Relaxed surfaces of Co2As2O7 (P21/c)

Miller indices refer to the conventional cell with roughly a = 6.5 Å, b = 8.3 Å, c = 9.3 Å, beta = 100.4°. A slab's termination, or an adsorbate's site, needn't be the most stable one. Unless it was free, the lattice is the bulk crystal's, which may come from another functional.

A (010) slab (16 As, 16 Co and 56 O atoms), relaxed in r2SCAN with the first 44 atoms held:
88
Lattice="9.3952 0 0 -2.7824 12.9453 0 0 0 24.3447" pbc="T T F"
As 7.433 1.15 9.04
As 6.042 7.622 9.04
O 2.32 0.167 9.666
O 0.928 6.64 9.666
Co 1.31 1.984 9.799
Co -0.082 8.456 9.799
Co 4.201 0.986 9.867
O 8.85 1.02 9.931
O 0.193 4.01 9.887
O 6.851 4.492 9.875
O 3.654 5.531 9.897
Co 2.81 7.459 9.867
O 7.459 7.492 9.931
O -1.198 10.482 9.887
O 5.46 10.965 9.875
O 2.263 12.004 9.897
O 6.127 1.713 9.95
O 3.213 2.822 10.008
O 4.736 8.185 9.95
O 1.821 9.295 10.008
As 3.408 4.227 10.921
As 8.106 4.227 10.924
As 2.017 10.699 10.921
As 6.714 10.699 10.924
O 7.91 2.822 11.836
O 6.519 9.295 11.836
O 4.153 1.02 11.914
O 1.429 1.713 11.894
O -1.044 5.531 11.948
O 2.762 7.492 11.914
O 0.038 8.185 11.894
O -2.435 12.004 11.948
Co 8.899 0.986 11.977
Co 6.007 1.984 12.045
O 4.891 4.01 11.957
O 2.154 4.492 11.97
Co 7.507 7.459 11.977
Co 4.616 8.456 12.045
O 3.5 10.482 11.957
O 0.763 10.965 11.97
O 7.017 0.167 12.179
O 5.626 6.64 12.179
As 2.736 1.15 12.804
As 1.344 7.622 12.804
O 5.752 1.851 5.384
O 4.362 8.324 5.383
As 5.514 2.181 6.933
As 4.123 8.652 6.932
O 5.119 3.793 7.391
O 3.728 10.263 7.392
O -0.759 5.466 7.722
O -2.151 11.939 7.723
O 4.637 1.001 7.823
O 7.286 2.363 7.762
O 3.247 7.472 7.822
O 5.896 8.835 7.762
Co 6.885 4.606 7.933
O 1.947 4.688 7.857
Co 3.844 5.376 7.901
Co 5.493 11.079 7.933
O 0.555 11.161 7.857
Co 2.453 11.85 7.9
O 5.741 6.236 8.112
O 4.35 12.709 8.112
As 0.613 5.298 8.639
As -0.779 11.771 8.639
As 5.31 5.298 13.206
As 3.919 11.771 13.205
O 1.044 6.236 13.732
O -0.347 12.709 13.733
Co 2.187 4.606 13.912
Co -0.853 5.377 13.944
Co 0.796 11.078 13.912
Co -2.245 11.849 13.944
O -0.06 1 14.023
O 6.644 4.688 13.987
O -1.451 7.472 14.022
O 5.253 11.161 13.988
O 2.589 2.363 14.083
O 3.938 5.466 14.122
O 1.198 8.835 14.083
O 2.547 11.939 14.122
O 0.421 3.791 14.454
O -0.969 10.265 14.454
As 0.816 2.179 14.912
As -0.575 8.652 14.913
O 1.055 1.85 16.461
O -0.337 8.324 16.462

A (010) slab with OH added as an adsorbate (16 As, 16 Co, 1 H and 57 O atoms, net moment 1 μB), relaxed in r2SCAN with the first 22 atoms held:
90
Lattice="9.3952 0 0 -2.7824 12.9453 0 0 0 24.3447" pbc="T T F"
O 5.752 1.851 5.384
O 4.362 8.324 5.383
As 5.514 2.181 6.933
As 4.123 8.652 6.932
O 5.119 3.793 7.391
O 3.728 10.263 7.392
O -0.759 5.466 7.722
O -2.151 11.939 7.723
O 4.637 1.001 7.823
O 7.286 2.363 7.762
O 3.247 7.472 7.822
O 5.896 8.835 7.762
Co 6.885 4.606 7.933
O 1.947 4.688 7.857
Co 3.844 5.376 7.901
Co 5.493 11.079 7.933
O 0.555 11.161 7.857
Co 2.453 11.85 7.9
O 5.741 6.236 8.112
O 4.35 12.709 8.112
As 0.613 5.298 8.639
As -0.779 11.771 8.639
As 7.429 1.162 9.012
As 6.032 7.634 9.01
O 2.383 0.254 9.498
O 0.995 6.734 9.488
O 8.914 1.208 9.797
O 7.518 7.689 9.8
Co 0.041 8.471 9.832
Co 4.277 0.956 9.868
Co 1.427 1.993 9.855
O 3.331 2.813 9.897
O 0.284 4.032 9.948
O 6.999 4.515 9.945
O 3.794 5.521 9.908
Co 2.889 7.425 9.86
O 1.957 9.286 9.901
O -1.117 10.472 9.906
O 5.555 10.876 9.899
O 2.384 11.993 9.924
O 6.175 1.585 10.096
O 4.783 8.045 10.104
As 3.551 4.18 10.889
As 2.162 10.647 10.903
As 6.805 10.652 10.944
As 8.216 4.201 11.012
O 1.455 1.595 11.778
O 0.054 8.051 11.753
O 7.993 2.785 11.919
O 5 3.993 11.938
O 2.264 4.413 11.884
O 6.609 9.285 11.937
O 0.879 10.825 11.917
O -2.344 11.98 11.942
Co 8.97 0.945 12.022
Co 6.105 1.982 12.035
Co 7.546 7.414 11.972
Co 4.716 8.446 12.044
O 3.624 10.475 11.952
O 4.187 1.262 12.096
O -0.971 5.49 12.096
O 2.779 7.76 12.13
O 7.075 0.244 12.445
O 5.661 6.713 12.433
As 2.698 1.195 12.884
As 1.277 7.673 12.877
As 5.322 5.259 13.272
As 3.939 11.738 13.277
O 1.033 6.25 13.744
O -0.336 12.701 13.716
Co 2.133 4.579 13.82
Co 0.763 11.077 13.857
O 6.668 4.607 13.985
O -1.47 7.51 13.991
O 5.265 11.104 14.045
Co -2.288 11.86 13.966
O -0.009 0.937 14.066
O 2.482 2.382 14.135
O 3.913 5.344 14.14
Co -0.88 5.467 14.095
O 1.021 8.879 14.132
O 0.333 3.738 14.165
O 2.535 11.826 14.151
O -1.033 10.323 14.505
As 0.701 2.25 14.916
As -0.692 8.706 14.933
O -0.812 5.519 15.806
H -0.801 6.439 16.164
O 0.855 2.086 16.5
O -0.549 8.284 16.482

A (010) slab with OH added as an adsorbate (16 As, 16 Co, 1 H and 57 O atoms, net moment 1 μB), relaxed in r2SCAN with the first 22 atoms held:
90
Lattice="9.3952 0 0 -2.7824 12.9453 0 0 0 24.3447" pbc="T T F"
O 5.752 1.851 5.384
O 4.362 8.324 5.383
As 5.514 2.181 6.933
As 4.123 8.652 6.932
O 5.119 3.793 7.391
O 3.728 10.263 7.392
O -0.759 5.466 7.722
O -2.151 11.939 7.723
O 4.637 1.001 7.823
O 7.286 2.363 7.762
O 3.247 7.472 7.822
O 5.896 8.835 7.762
Co 6.885 4.606 7.933
O 1.947 4.688 7.857
Co 3.844 5.376 7.901
Co 5.493 11.079 7.933
O 0.555 11.161 7.857
Co 2.453 11.85 7.9
O 5.741 6.236 8.112
O 4.35 12.709 8.112
As 0.613 5.298 8.639
As -0.779 11.771 8.639
As 7.428 1.162 9.011
As 6.034 7.633 9.011
O 2.381 0.255 9.497
O 0.996 6.736 9.486
O 8.914 1.206 9.796
Co 1.423 1.997 9.846
O 7.518 7.684 9.803
Co 0.038 8.467 9.838
Co 4.276 0.956 9.865
O 3.331 2.813 9.897
O 0.282 4.034 9.944
O 6.991 4.492 9.938
O 3.787 5.523 9.911
Co 2.887 7.431 9.86
O 1.952 9.288 9.906
O -1.115 10.471 9.907
O 5.556 10.874 9.9
O 2.381 11.994 9.924
O 6.174 1.582 10.096
O 4.783 8.042 10.106
As 3.547 4.18 10.888
As 2.159 10.65 10.905
As 6.806 10.649 10.945
As 8.212 4.215 11.011
O 1.453 1.602 11.772
O 0.058 8.046 11.759
O 8 2.792 11.918
O 5 3.993 11.936
O 2.263 4.403 11.89
O 6.611 9.282 11.938
O 0.876 10.837 11.919
O -2.341 11.98 11.941
Co 8.969 0.948 12.013
Co 6.115 1.99 12.03
Co 7.555 7.4 11.988
Co 4.721 8.441 12.045
O 3.622 10.48 11.953
O 4.188 1.276 12.101
O -0.975 5.489 12.095
O 2.783 7.768 12.132
O 7.077 0.248 12.444
O 5.664 6.705 12.445
As 2.695 1.206 12.876
As 1.281 7.671 12.883
As 5.32 5.247 13.272
As 3.941 11.742 13.275
O -0.336 12.72 13.719
Co 2.133 4.589 13.823
O 1.047 6.253 13.753
Co 0.767 11.095 13.857
O 6.655 4.583 13.993
O -1.492 7.555 14.001
O 5.267 11.109 14.044
Co -2.287 11.863 13.963
O -0.011 0.947 14.066
O 2.467 2.397 14.131
O 3.914 5.336 14.144
O 1.017 8.885 14.129
O 0.328 3.756 14.244
Co -0.89 5.419 14.241
O 2.541 11.835 14.154
O -1.021 10.356 14.524
As 0.717 2.234 14.932
As -0.692 8.731 14.931
O -0.821 5.684 15.964
H -0.727 6.579 16.379
O 0.883 2.058 16.514
O -0.533 8.334 16.489

A (010) slab with O added as an adsorbate (16 As, 16 Co and 57 O atoms), relaxed in r2SCAN with the first 22 atoms held:
89
Lattice="9.3952 0 0 -2.7824 12.9453 0 0 0 24.3447" pbc="T T F"
O 5.752 1.851 5.384
O 4.362 8.324 5.383
As 5.514 2.181 6.933
As 4.123 8.652 6.932
O 5.119 3.793 7.391
O 3.728 10.263 7.392
O -0.759 5.466 7.722
O -2.151 11.939 7.723
O 4.637 1.001 7.823
O 7.286 2.363 7.762
O 3.247 7.472 7.822
O 5.896 8.835 7.762
Co 6.885 4.606 7.933
O 1.947 4.688 7.857
Co 3.844 5.376 7.901
Co 5.493 11.079 7.933
O 0.555 11.161 7.857
Co 2.453 11.85 7.9
O 5.741 6.236 8.112
O 4.35 12.709 8.112
As 0.613 5.298 8.639
As -0.779 11.771 8.639
As 7.428 1.162 9.011
As 6.033 7.633 9.012
O 2.384 0.254 9.499
O 0.996 6.733 9.489
O 8.914 1.207 9.795
O 7.517 7.688 9.804
Co 0.039 8.47 9.839
Co 4.278 0.952 9.865
Co 1.43 1.995 9.855
O 3.342 2.809 9.895
O 7.002 4.519 9.945
O 3.802 5.519 9.908
Co 2.888 7.424 9.859
O 1.954 9.282 9.901
O -1.119 10.471 9.906
O 5.552 10.874 9.898
O 2.388 11.992 9.922
O 0.284 4.035 9.953
O 6.173 1.585 10.095
O 4.78 8.043 10.103
As 3.565 4.176 10.886
As 2.16 10.646 10.9
As 6.802 10.651 10.943
As 8.215 4.204 11.015
O 1.447 1.594 11.776
O 0.056 8.049 11.76
O 7.987 2.786 11.918
O 5.017 3.996 11.939
O 2.277 4.396 11.882
O 6.601 9.284 11.935
O 0.873 10.83 11.906
O -2.351 11.981 11.94
Co 8.96 0.941 12.01
Co 6.102 1.98 12.034
Co 7.553 7.422 11.988
Co 4.709 8.452 12.041
O 3.619 10.474 11.951
O 4.177 1.276 12.109
O -0.974 5.487 12.106
O 2.778 7.758 12.132
O 7.065 0.244 12.445
O 5.668 6.718 12.435
As 2.685 1.195 12.887
As 1.279 7.683 12.891
As 5.336 5.263 13.271
As 3.925 11.739 13.279
O 1.047 6.244 13.742
O -0.344 12.703 13.72
Co 2.152 4.593 13.812
Co 0.744 11.057 13.848
O 6.677 4.614 14
O -1.452 7.492 14.006
O 5.252 11.11 14.047
Co -2.294 11.852 13.963
O -0.025 0.951 14.062
O 2.451 2.387 14.14
O 0.322 3.761 14.107
O 3.928 5.338 14.141
Co -0.862 5.451 14.131
O 1.029 8.877 14.141
O 2.517 11.826 14.144
O -1.06 10.299 14.416
As 0.676 2.273 14.894
As -0.706 8.709 14.965
O -0.828 5.526 15.709
O 0.785 2.185 16.487
O -0.553 8.454 16.536

A (010) slab with O2H added as an adsorbate (16 As, 16 Co, 1 H and 58 O atoms, net moment 1 μB), relaxed in r2SCAN with the first 22 atoms held:
91
Lattice="9.3952 0 0 -2.7824 12.9453 0 0 0 24.3447" pbc="T T F"
O 5.752 1.851 5.384
O 4.362 8.324 5.383
As 5.514 2.181 6.933
As 4.123 8.652 6.932
O 5.119 3.793 7.391
O 3.728 10.263 7.392
O -0.759 5.466 7.722
O -2.151 11.939 7.723
O 4.637 1.001 7.823
O 7.286 2.363 7.762
O 3.247 7.472 7.822
O 5.896 8.835 7.762
Co 6.885 4.606 7.933
O 1.947 4.688 7.857
Co 3.844 5.376 7.901
Co 5.493 11.079 7.933
O 0.555 11.161 7.857
Co 2.453 11.85 7.9
O 5.741 6.236 8.112
O 4.35 12.709 8.112
As 0.613 5.298 8.639
As -0.779 11.771 8.639
As 7.427 1.162 9.012
As 6.034 7.633 9.013
O 2.382 0.253 9.503
O 0.995 6.731 9.494
O 8.913 1.203 9.799
O 7.514 7.69 9.811
Co 0.035 8.463 9.848
Co 4.279 0.95 9.862
Co 1.426 1.995 9.864
O 3.341 2.803 9.894
O 0.277 4.029 9.941
O 6.981 4.476 9.93
O 3.799 5.518 9.909
Co 2.886 7.428 9.861
O 1.949 9.286 9.904
O -1.119 10.472 9.908
O 5.551 10.868 9.898
O 2.389 11.993 9.919
O 6.172 1.578 10.099
O 4.781 8.04 10.107
As 3.565 4.171 10.881
As 2.159 10.65 10.901
As 6.801 10.646 10.943
As 8.204 4.208 11.002
O 1.451 1.589 11.793
O 0.052 8.072 11.776
O 7.992 2.788 11.913
O 5.009 3.995 11.939
O 2.271 4.376 11.873
O 6.601 9.286 11.946
O 0.879 10.851 11.913
O -2.355 11.978 11.941
Co 8.959 0.932 12.006
Co 6.11 1.991 12.034
Co 7.559 7.431 12.023
Co 4.712 8.44 12.045
O 3.622 10.48 11.95
O 4.182 1.28 12.126
O -0.986 5.508 12.061
O 2.778 7.767 12.127
O 7.071 0.25 12.451
O 5.672 6.713 12.459
As 2.692 1.168 12.891
As 1.282 7.705 12.9
As 5.327 5.253 13.281
As 3.929 11.74 13.277
O -0.341 12.678 13.72
Co 2.139 4.644 13.783
O 1.041 6.28 13.759
Co 0.759 11.044 13.865
O 0.331 3.758 14.032
O 6.652 4.584 14.012
O 5.252 11.106 14.049
Co -2.289 11.818 13.957
O -0.013 0.928 14.089
O 3.915 5.348 14.144
Co -0.891 5.435 14.114
O -1.453 7.515 14.061
O 1.042 8.905 14.147
O 2.451 2.338 14.182
O 2.526 11.829 14.151
O -1.048 10.313 14.463
As 0.687 2.295 14.821
As -0.692 8.719 15
O -0.771 5.487 15.904
O 0.638 2.413 16.437
H -0.409 3.773 16.633
O 8.187 4.383 16.556
O -0.488 8.48 16.568

A (010) slab with O2H added as an adsorbate (16 As, 16 Co, 1 H and 58 O atoms, net moment 1 μB), relaxed in r2SCAN with the first 22 atoms held:
91
Lattice="9.3952 0 0 -2.7824 12.9453 0 0 0 24.3447" pbc="T T F"
O 5.752 1.851 5.384
O 4.362 8.324 5.383
As 5.514 2.181 6.933
As 4.123 8.652 6.932
O 5.119 3.793 7.391
O 3.728 10.263 7.392
O -0.759 5.466 7.722
O -2.151 11.939 7.723
O 4.637 1.001 7.823
O 7.286 2.363 7.762
O 3.247 7.472 7.822
O 5.896 8.835 7.762
Co 6.885 4.606 7.933
O 1.947 4.688 7.857
Co 3.844 5.376 7.901
Co 5.493 11.079 7.933
O 0.555 11.161 7.857
Co 2.453 11.85 7.9
O 5.741 6.236 8.112
O 4.35 12.709 8.112
As 0.613 5.298 8.639
As -0.779 11.771 8.639
As 7.427 1.162 9.012
As 6.034 7.633 9.012
O 2.381 0.255 9.497
O 0.995 6.735 9.487
O 8.912 1.207 9.798
Co 1.421 1.995 9.846
O 7.518 7.684 9.806
Co 0.037 8.465 9.84
Co 4.275 0.959 9.865
O 3.322 2.817 9.903
O 0.279 4.027 9.939
O 6.987 4.491 9.939
O 3.783 5.526 9.91
Co 2.887 7.432 9.86
O 1.948 9.29 9.91
O -1.115 10.471 9.908
O 5.557 10.873 9.901
O 2.384 11.996 9.923
O 6.173 1.584 10.097
O 4.784 8.045 10.104
As 3.534 4.187 10.892
As 6.807 10.65 10.947
As 2.156 10.654 10.906
As 8.211 4.205 11.006
O 1.454 1.602 11.773
O 0.061 8.036 11.761
O 7.997 2.789 11.923
O 4.982 3.998 11.942
O 2.247 4.426 11.888
O 6.616 9.283 11.942
O 0.873 10.849 11.918
O -2.342 11.98 11.944
Co 8.97 0.949 12.016
Co 6.109 1.991 12.033
Co 7.558 7.399 11.997
Co 4.726 8.44 12.043
O 3.62 10.481 11.956
O 4.189 1.267 12.1
O -0.968 5.477 12.092
O 2.788 7.762 12.122
O 7.079 0.251 12.445
O 5.672 6.71 12.441
As 2.697 1.202 12.876
As 1.291 7.671 12.882
As 5.307 5.259 13.275
As 3.944 11.744 13.275
O -0.339 12.715 13.72
Co 2.13 4.619 13.825
O 1.049 6.292 13.806
Co 0.771 11.101 13.861
O 6.616 4.586 14.023
O -1.482 7.56 14.024
O 5.27 11.112 14.045
Co -2.284 11.864 13.966
O -0.004 0.957 14.066
O 2.481 2.39 14.132
O 3.895 5.384 14.132
O 1.03 8.917 14.102
O 0.357 3.771 14.242
Co -0.908 5.379 14.156
O 2.546 11.839 14.158
O -1.017 10.357 14.567
As 0.733 2.244 14.927
As -0.655 8.731 14.925
O -1.081 5.476 15.923
O 0.883 2.068 16.51
O -0.391 8.35 16.481
O 0.027 5.827 16.612
H -0.077 6.849 16.665

A (010) slab with OH added as an adsorbate (16 As, 16 Co, 1 H and 57 O atoms, net moment 1 μB), relaxed in r2SCAN with the first 22 atoms held:
90
Lattice="9.3952 0 0 -2.7824 12.9453 0 0 0 24.3447" pbc="T T F"
O 5.752 1.851 5.384
O 4.362 8.324 5.383
As 5.514 2.181 6.933
As 4.123 8.652 6.932
O 5.119 3.793 7.391
O 3.728 10.263 7.392
O -0.759 5.466 7.722
O -2.151 11.939 7.723
O 4.637 1.001 7.823
O 7.286 2.363 7.762
O 3.247 7.472 7.822
O 5.896 8.835 7.762
Co 6.885 4.606 7.933
O 1.947 4.688 7.857
Co 3.844 5.376 7.901
Co 5.493 11.079 7.933
O 0.555 11.161 7.857
Co 2.453 11.85 7.9
O 5.741 6.236 8.112
O 4.35 12.709 8.112
As 0.613 5.298 8.639
As -0.779 11.771 8.639
As 7.418 1.163 9.014
As 6.042 7.637 9.009
O 2.38 0.257 9.501
O 0.987 6.733 9.489
O 8.898 1.211 9.812
O 7.529 7.695 9.788
Co 0.045 8.471 9.836
Co 4.268 0.962 9.873
Co 1.412 1.982 9.874
O 0.305 4.008 9.932
O 6.969 4.392 9.892
Co 2.883 7.44 9.868
O 1.954 9.295 9.89
O -1.108 10.479 9.909
O 5.563 10.87 9.9
O 2.379 11.999 9.919
O 3.308 2.825 9.977
O 3.685 5.511 9.969
O 6.163 1.571 10.105
O 4.787 8.042 10.095
As 2.163 10.652 10.898
As 6.815 10.658 10.946
As 3.532 4.179 10.98
As 8.208 4.173 10.953
O 1.446 1.593 11.801
O 0.091 8.078 11.77
O 7.988 2.802 11.935
O 5.044 4.028 11.946
O -0.944 5.511 11.935
O 6.633 9.29 11.937
O 3.627 10.479 11.944
O 0.883 10.844 11.911
O -2.343 11.985 11.946
Co 8.957 0.944 12.031
Co 6.106 1.97 12.042
Co 7.622 7.442 12.01
Co 4.747 8.456 12.024
O 2.332 4.34 12.112
O 2.813 7.772 12.097
O 4.173 1.296 12.153
O 5.767 6.743 12.357
O 7.067 0.24 12.454
As 2.676 1.185 12.918
As 1.327 7.673 12.879
As 5.379 5.325 13.229
As 3.936 11.729 13.282
O 1.062 6.219 13.675
O -0.341 12.676 13.726
Co 0.766 11.044 13.855
O 6.668 4.67 14.04
Co -0.873 5.385 13.956
O 3.978 5.556 14.049
O 5.266 11.09 14.038
Co -2.276 11.826 13.969
O -0.021 0.933 14.061
Co 2.165 4.608 14.05
O -1.376 7.444 14.075
O 1.09 8.855 14.145
O 2.436 2.334 14.208
O 0.293 3.751 14.235
O 2.535 11.813 14.158
O -1.019 10.269 14.448
As 0.668 2.227 14.954
As -0.632 8.683 14.994
O 2.296 4.659 15.822
H 3.158 4.82 16.223
O 0.707 2.019 16.539
O -0.443 8.42 16.561

A (010) slab with OH added as an adsorbate (16 As, 16 Co, 1 H and 57 O atoms, net moment 1 μB), relaxed in r2SCAN with the first 22 atoms held:
90
Lattice="9.3952 0 0 -2.7824 12.9453 0 0 0 24.3447" pbc="T T F"
O 5.752 1.851 5.384
O 4.362 8.324 5.383
As 5.514 2.181 6.933
As 4.123 8.652 6.932
O 5.119 3.793 7.391
O 3.728 10.263 7.392
O -0.759 5.466 7.722
O -2.151 11.939 7.723
O 4.637 1.001 7.823
O 7.286 2.363 7.762
O 3.247 7.472 7.822
O 5.896 8.835 7.762
Co 6.885 4.606 7.933
O 1.947 4.688 7.857
Co 3.844 5.376 7.901
Co 5.493 11.079 7.933
O 0.555 11.161 7.857
Co 2.453 11.85 7.9
O 5.741 6.236 8.112
O 4.35 12.709 8.112
As 0.613 5.298 8.639
As -0.779 11.771 8.639
As 7.422 1.162 9.013
As 6.042 7.637 9.009
O 2.382 0.258 9.496
O 0.985 6.734 9.489
O 8.901 1.212 9.813
O 7.526 7.693 9.793
Co 0.043 8.475 9.832
Co 4.27 0.961 9.874
Co 1.412 1.979 9.872
O 0.298 4.008 9.928
O 6.961 4.39 9.895
Co 2.881 7.446 9.867
O 1.957 9.299 9.886
O -1.107 10.479 9.911
O 5.566 10.865 9.899
O 2.386 12 9.918
O 3.306 2.83 9.977
O 3.679 5.514 9.972
O 6.168 1.57 10.103
O 4.789 8.035 10.1
As 2.171 10.653 10.898
As 6.815 10.656 10.948
As 3.516 4.184 10.98
As 8.204 4.175 10.952
O 1.467 1.577 11.794
O 0.078 8.094 11.764
O 7.989 2.806 11.939
O -0.958 5.517 11.932
O 6.627 9.287 11.94
O 3.639 10.484 11.944
O 0.894 10.843 11.915
O -2.346 11.982 11.948
Co 8.974 0.953 12.043
Co 6.116 1.954 12.039
O 5.027 4.021 11.958
Co 7.609 7.443 12.017
Co 4.738 8.466 12.026
O 4.192 1.264 12.124
O 2.281 4.325 12.085
O 2.809 7.788 12.089
O 5.735 6.744 12.405
O 7.086 0.243 12.465
As 2.7 1.16 12.903
As 1.319 7.689 12.868
As 5.374 5.301 13.238
As 3.947 11.73 13.287
O 1.081 6.234 13.654
O -0.327 12.655 13.716
Co -0.824 5.371 13.947
Co 0.775 11.026 13.864
Co 2.24 4.611 13.979
O 6.673 4.679 14.049
O 5.277 11.098 14.05
Co -2.266 11.836 13.973
O 0.024 0.962 14.061
O 0.402 3.772 14.148
O 3.952 5.488 14.069
O -1.37 7.436 14.075
O 1.088 8.868 14.139
O 2.508 2.314 14.192
O 2.543 11.809 14.158
O -1.026 10.265 14.453
As 0.743 2.262 14.931
As -0.635 8.68 14.995
O 2.201 4.675 15.714
H 3.044 5.048 16.012
O 0.746 2.075 16.519
O -0.436 8.414 16.56

A (010) slab with O added as an adsorbate (16 As, 16 Co and 57 O atoms), relaxed in r2SCAN with the first 22 atoms held:
89
Lattice="9.3952 0 0 -2.7824 12.9453 0 0 0 24.3447" pbc="T T F"
O 5.752 1.851 5.384
O 4.362 8.324 5.383
As 5.514 2.181 6.933
As 4.123 8.652 6.932
O 5.119 3.793 7.391
O 3.728 10.263 7.392
O -0.759 5.466 7.722
O -2.151 11.939 7.723
O 4.637 1.001 7.823
O 7.286 2.363 7.762
O 3.247 7.472 7.822
O 5.896 8.835 7.762
Co 6.885 4.606 7.933
O 1.947 4.688 7.857
Co 3.844 5.376 7.901
Co 5.493 11.079 7.933
O 0.555 11.161 7.857
Co 2.453 11.85 7.9
O 5.741 6.236 8.112
O 4.35 12.709 8.112
As 0.613 5.298 8.639
As -0.779 11.771 8.639
As 7.433 1.165 9.01
As 6.029 7.635 9.013
O 2.376 0.261 9.489
O 0.989 6.73 9.499
O 8.919 1.223 9.791
Co 1.436 1.999 9.84
O 7.508 7.683 9.813
Co 4.271 0.973 9.869
O 3.344 2.827 9.889
O 0.285 4.008 9.911
O 6.957 4.396 9.899
O 3.773 5.527 9.919
Co 2.877 7.435 9.873
Co 0.018 8.451 9.873
O -1.087 10.478 9.928
O 5.577 10.86 9.893
O 1.904 9.301 9.979
O 2.282 11.985 9.974
O 6.179 1.568 10.097
O 4.774 8.044 10.102
As 3.557 4.182 10.901
As 8.207 4.185 10.947
As 6.819 10.645 10.95
As 2.119 10.655 10.983
O 1.482 1.61 11.772
O 0.067 8.053 11.8
O 8.023 2.818 11.94
O 5.024 4.014 11.945
O 2.279 4.376 11.916
O -0.954 5.511 11.949
O 6.6 9.276 11.936
O 3.639 10.487 11.941
O -2.337 11.989 11.925
Co 9.012 0.973 12.013
Co 6.135 1.985 12.026
Co 7.575 7.419 12.039
Co 4.72 8.436 12.036
O 4.202 1.318 12.09
O 2.795 7.741 12.129
O 0.902 10.808 12.102
O 7.152 0.27 12.368
O 5.689 6.719 12.462
As 2.721 1.207 12.883
As 1.304 7.635 12.904
As 3.98 11.784 13.212
As 5.333 5.26 13.285
O 1.058 6.19 13.725
O -0.314 12.704 13.682
Co 2.164 4.556 13.866
Co -2.236 11.854 13.937
O 6.663 4.626 14.045
Co -0.877 5.349 13.971
Co 0.84 11.073 14.03
O 5.271 11.149 14.032
O 2.54 12.038 13.976
O 0.02 0.967 14.073
O 2.48 2.395 14.144
O -1.385 7.425 14.073
O -1.007 10.242 14.125
O 3.929 5.344 14.157
O 1.1 8.792 14.197
O 0.369 3.793 14.457
As -0.669 8.733 14.918
As 0.758 2.206 14.999
O 0.881 11.158 15.619
O -0.645 8.63 16.514
O 0.952 1.937 16.563

A (010) slab with O2H added as an adsorbate (16 As, 16 Co, 1 H and 58 O atoms, net moment 1 μB), relaxed in r2SCAN with the first 22 atoms held:
91
Lattice="9.3952 0 0 -2.7824 12.9453 0 0 0 24.3447" pbc="T T F"
O 5.752 1.851 5.384
O 4.362 8.324 5.383
As 5.514 2.181 6.933
As 4.123 8.652 6.932
O 5.119 3.793 7.391
O 3.728 10.263 7.392
O -0.759 5.466 7.722
O -2.151 11.939 7.723
O 4.637 1.001 7.823
O 7.286 2.363 7.762
O 3.247 7.472 7.822
O 5.896 8.835 7.762
Co 6.885 4.606 7.933
O 1.947 4.688 7.857
Co 3.844 5.376 7.901
Co 5.493 11.079 7.933
O 0.555 11.161 7.857
Co 2.453 11.85 7.9
O 5.741 6.236 8.112
O 4.35 12.709 8.112
As 0.613 5.298 8.639
As -0.779 11.771 8.639
As 7.428 1.164 9.011
As 6.03 7.635 9.013
O 2.379 0.258 9.494
O 0.988 6.728 9.504
O 8.912 1.222 9.799
Co 1.432 1.992 9.848
O 7.51 7.679 9.81
Co 4.274 0.959 9.871
O 3.34 2.82 9.905
O 0.276 4.007 9.913
O 6.948 4.4 9.902
O 3.773 5.528 9.918
Co 2.878 7.44 9.864
Co 0.026 8.463 9.867
O -1.094 10.474 9.92
O 5.577 10.869 9.898
O 2.325 11.986 9.944
O 1.92 9.294 9.956
O 6.177 1.568 10.102
O 4.775 8.045 10.104
As 3.547 4.185 10.902
As 8.198 4.181 10.947
As 2.128 10.659 10.959
As 6.821 10.652 10.953
O 1.468 1.607 11.779
O 0.039 8.059 11.801
O 8.011 2.818 11.947
O 2.266 4.396 11.912
O 6.609 9.273 11.93
O 3.644 10.487 11.942
O -2.322 11.992 11.93
Co 8.991 0.966 12.016
Co 6.125 1.969 12.036
O 5.009 4.016 11.953
O -0.967 5.509 11.953
Co 7.555 7.405 12.022
Co 4.714 8.47 12.033
O 4.194 1.297 12.114
O 2.781 7.762 12.143
O 0.911 10.834 12.05
O 7.126 0.257 12.404
O 5.67 6.728 12.462
As 2.703 1.197 12.892
As 1.285 7.657 12.898
As 3.98 11.759 13.25
As 5.316 5.267 13.283
O 1.04 6.223 13.737
O -0.329 12.714 13.729
Co 2.149 4.579 13.858
O 6.644 4.634 14.05
Co -0.891 5.331 13.967
O 5.299 11.112 14.015
Co -2.26 11.882 13.954
O -0.003 0.988 14.08
O 2.464 2.405 14.14
O -1.437 7.405 14.12
Co 0.829 11.09 14.057
O 2.603 11.917 14.135
O 3.915 5.357 14.159
O 1.032 8.837 14.178
O -1.13 10.241 14.254
O 0.367 3.812 14.461
As -0.71 8.731 14.887
As 0.756 2.22 14.996
O 0.817 11.445 16.076
O -0.504 8.634 16.497
O 0.942 1.962 16.564
H 0.387 9.781 16.899
O 0.999 10.602 17.079
